Relaxed structures from a DFT study of an ordered monolayer of the alkene C14H28 (Ge-H* + R-CH=CH2 → Ge-CH2CH2R*, R = dodecyl) on Ge(100)-(2×1), with one H on each dimer atom; 3.13 molecules per nm², 1 per cell

They can include metastable forms, forms that only their symmetry keeps from distorting, and reference structures, such as a clean host or a free molecule. Many lattices were held, and may come from another functional. Learned potentials proposed many of the starting structures, and made any amorphous part.

A free molecule (14 C and 28 H atoms), relaxed in rev-vdW-DF2:
42
pbc="F F F"
C 0.305 -0.717 -8.338
C 0.326 0.224 -7.393
C -0.501 0.209 -6.143
C 0.352 0.16 -4.866
C -0.486 0.164 -3.587
C 0.355 0.115 -2.312
C -0.48 0.112 -1.031
C 0.361 0.056 0.244
C -0.474 0.049 1.525
C 0.368 -0.005 2.8
C -0.466 -0.015 4.081
C 0.375 -0.064 5.356
C -0.458 -0.07 6.638
C 0.395 -0.12 7.904
H 0.942 -0.66 -9.222
H -0.36 -1.583 -8.262
H 1.01 1.075 -7.505
H -1.131 1.119 -6.107
H -1.19 -0.653 -6.164
H 0.985 -0.745 -4.891
H 1.046 1.021 -4.855
H -1.124 1.068 -3.57
H -1.178 -0.699 -3.601
H 1.046 0.98 -2.296
H 0.996 -0.787 -2.332
H -1.173 -0.751 -1.05
H -1.119 1.015 -1.009
H 1 -0.847 0.22
H 1.052 0.92 0.263
H -1.165 -0.815 1.506
H -1.114 0.951 1.549
H 1.057 0.86 2.82
H 1.01 -0.906 2.776
H -1.111 0.884 4.104
H -1.153 -0.882 4.064
H 1.018 -0.965 5.336
H 1.064 0.802 5.374
H -1.146 -0.935 6.618
H -1.099 0.831 6.657
H 1.021 -1.027 7.924
H 1.069 0.749 7.961
H -0.226 -0.121 8.813

A free molecule (14 C and 28 H atoms), relaxed in rev-vdW-DF2:
42
pbc="F F F"
C 1.276 0.005 -7.692
C -0.044 0.009 -7.488
C -0.744 0.008 -6.16
C 0.149 0.005 -4.922
C -0.651 0.01 -3.619
C 0.225 0.003 -2.368
C -0.577 0.006 -1.066
C 0.296 0.001 0.188
C -0.509 -0.001 1.488
C 0.361 -0.006 2.745
C -0.444 -0.008 4.044
C 0.425 -0.008 5.3
C -0.381 -0.01 6.599
C 0.5 -0.01 7.847
H 1.992 0 -6.868
H 1.69 0.006 -8.702
H -0.708 0.014 -8.362
H -1.421 0.885 -6.121
H -1.423 -0.866 -6.123
H 0.817 0.886 -4.945
H 0.808 -0.882 -4.943
H -1.324 -0.869 -3.598
H -1.309 0.9 -3.597
H 0.885 -0.886 -2.389
H 0.896 0.882 -2.386
H -1.239 0.893 -1.047
H -1.246 -0.875 -1.049
H 0.96 -0.884 0.168
H 0.962 0.885 0.173
H -1.174 0.884 1.508
H -1.177 -0.884 1.503
H 1.029 0.876 2.73
H 1.025 -0.891 2.725
H -1.109 -0.893 4.06
H -1.111 0.876 4.061
H 1.092 -0.891 5.284
H 1.09 0.878 5.285
H -1.044 -0.894 6.612
H -1.047 0.873 6.613
H 1.15 0.879 7.872
H 1.154 -0.898 7.87
H -0.101 -0.011 8.768

A slab (14 C, 14 Ge and 34 H atoms), relaxed in rev-vdW-DF2 with the first 8 atoms held:
62
Lattice="5.6567 -5.6567 0 2.8284 2.8284 0 0 0 48" pbc="T T F"
H 4.811 -3.675 1
H 6.503 -1.982 1
H 1.98 -0.848 1.007
H 3.677 0.848 1.007
Ge 5.657 -2.828 1.937
Ge 2.828 0 1.937
Ge 4.243 -1.414 3.352
Ge 1.414 1.414 3.352
Ge 2.851 -2.849 4.795
Ge 8.466 -2.811 4.806
Ge 4.249 1.406 6.177
Ge 7.067 -1.411 6.323
Ge 2.841 -0.016 7.583
Ge 5.647 -2.818 7.817
Ge 1.505 1.358 9.134
Ge 4.168 -1.346 9.194
Ge 0.559 -0.516 10.415
Ge 5.124 0.519 10.509
H 5.752 -2.092 11.852
H 0.215 -0.128 11.879
H 4.367 -3.997 12.265
C 5.361 -0.037 12.423
C 6.145 -1.339 12.566
H 4.333 -0.139 12.817
H 3.008 -2.035 12.975
H 6.591 -3.931 13.259
H 7.982 -3.009 13.818
C 6.11 -1.948 13.974
C 6.928 -3.239 14.057
H 5.06 -2.148 14.263
H 1.684 -0.269 14.607
H 6.494 -1.214 14.709
H 3.101 0.661 15.109
C 6.878 -3.963 15.4
C 2.06 0.413 15.397
H 5.83 -4.208 15.66
H 2.502 -2.292 15.968
H 7.243 -3.29 16.199
H 3.934 -1.368 16.436
C 2.895 -1.6 16.74
C 2.064 -0.317 16.739
H 1.023 -0.555 17.029
H 6.123 -1.476 17.367
H 2.448 0.364 17.524
H 4.752 -3.394 17.772
C 3.718 -3.601 18.111
C 2.908 -2.306 18.097
H 4.696 0.306 18.407
H 6.927 -3.458 18.763
H 3.314 -1.615 18.862
H 5.58 -5.395 19.127
C 7.38 -2.756 19.491
C 6.589 -1.448 19.483
H 5.554 -1.644 19.828
H 2.093 0.2 20.117
H 4.196 -3.575 20.22
H 3.599 1.045 20.543
C 2.547 0.898 20.839
C 7.446 -3.43 20.863
H 6.417 -3.597 21.233
H 7.922 -2.741 21.585
H 2.542 0.406 21.825

A slab (14 C, 14 Ge and 34 H atoms), relaxed in rev-vdW-DF2 with the first 8 atoms held:
62
Lattice="5.6567 -5.6567 0 2.8284 2.8284 0 0 0 48" pbc="T T F"
H 4.811 -3.675 1
H 6.503 -1.982 1
H 1.98 -0.848 1.007
H 3.677 0.848 1.007
Ge 5.657 -2.828 1.937
Ge 2.828 0 1.937
Ge 4.243 -1.414 3.352
Ge 1.414 1.414 3.352
Ge 5.632 -5.632 4.808
Ge 2.848 -2.848 4.792
Ge 4.247 1.409 6.167
Ge 7.056 -1.404 6.33
Ge 2.841 -0.014 7.569
Ge 5.644 -2.818 7.828
Ge 1.497 1.331 9.12
Ge 4.157 -1.324 9.2
Ge 2.271 -2.264 10.506
Ge 0.482 -0.482 10.462
H 2.675 -2.669 11.964
H 7.212 -2.4 12.01
C 8.273 -2.629 12.212
H 5.945 -4.494 12.397
H 2.258 1.127 13.18
C 2.761 2.086 13.406
H 0.998 -0.997 13.557
H 5.795 -2.986 13.99
H 6.534 -1.386 14.063
C 6.463 -2.349 14.602
C 7.849 -2.994 14.715
H 5.728 -5.08 15.13
H 3.786 -1.977 15.221
H 4.571 -0.415 15.476
H 2.147 1.846 15.459
C 4.455 -1.427 15.912
C 5.815 -2.122 15.968
H 5.699 -3.1 16.475
H 1.784 -1.019 16.542
H 6.501 -1.533 16.606
H 2.645 0.471 16.944
C 3.795 -1.323 17.288
C 2.468 -0.566 17.287
H 3.634 -2.342 17.691
H 8.267 -2.992 17.925
H 4.494 -0.829 17.991
H 6.341 -4.359 18.336
C 1.785 -0.535 18.655
C 0.481 0.262 18.671
H 1.586 -1.571 18.989
H 6.284 -2.179 19.306
H 2.483 -0.106 19.401
H 4.352 -3.533 19.685
C 5.459 -5.357 20.041
C 6.981 -1.734 20.042
H 2.432 2.093 20.381
H 4.276 -1.36 20.645
H 6.156 -4.922 20.784
H 5.122 0.14 21.088
C 6.295 -1.673 21.408
C 4.969 -0.913 21.377
H 6.124 -2.704 21.77
H 4.15 -4.031 22.14
H 4.469 -0.922 22.359

A slab (14 C, 14 Ge and 34 H atoms), relaxed in rev-vdW-DF2 with the first 8 atoms held:
62
Lattice="5.6567 -5.6567 0 2.8284 2.8284 0 0 0 48" pbc="T T F"
H 4.811 -3.675 1
H 6.503 -1.982 1
H 1.98 -0.848 1.007
H 3.677 0.848 1.007
Ge 5.657 -2.828 1.937
Ge 2.828 0 1.937
Ge 4.243 -1.414 3.352
Ge 1.414 1.414 3.352
Ge 5.633 -5.633 4.789
Ge 2.851 -2.851 4.803
Ge 4.235 1.421 6.156
Ge 4.251 -4.25 6.327
Ge 2.814 0.013 7.555
Ge 5.664 -2.835 7.825
Ge 4.166 -1.313 9.111
Ge 1.503 1.328 9.182
Ge 2.352 -2.328 10.448
Ge 0.556 -0.554 10.488
H 2.973 2.683 11.941
H 4.026 -3.366 12.021
C 5.798 -0.266 12.191
H 5.247 -1.215 12.301
C 2.811 -2.221 13.433
H 3.476 -1.343 13.356
H 4.613 1.018 13.483
H 7.03 -1.839 13.938
H 5.234 -3.349 14.502
C 4.31 -3.912 14.739
C 3.092 -2.984 14.741
H 5.034 -0.769 14.991
H 2.272 1.949 15.274
H 3.191 -2.254 15.567
H 0.775 0.157 15.802
C 8.237 -2.999 16.07
C 7.282 -1.807 16.079
H 6.282 -2.167 16.391
H 3.123 -0.019 16.652
H 4.767 -3.917 16.861
H 4.506 0.94 17.183
C 3.465 0.677 17.444
C 2.601 1.935 17.418
H 7.219 -3.987 17.699
H 3.879 -2.026 18.062
H 2.954 2.637 18.199
H 5.314 -1.095 18.5
C 4.277 -1.321 18.817
C 3.448 -0.038 18.795
H 2.403 -0.272 19.075
H 4.675 -4.009 19.453
H 3.823 0.652 19.576
H 6.14 -3.102 19.842
C 5.11 -3.306 20.192
C 4.304 -2.007 20.183
H 3.267 -2.216 20.509
H 2.65 2.473 20.813
H 4.721 -1.309 20.935
H 1.321 0.494 21.248
C 5.925 -5.313 21.539
C 5.163 -3.987 21.56
H 6.96 -1.328 21.918
H 5.629 -3.302 22.291
H 0.26 -0.148 22.525
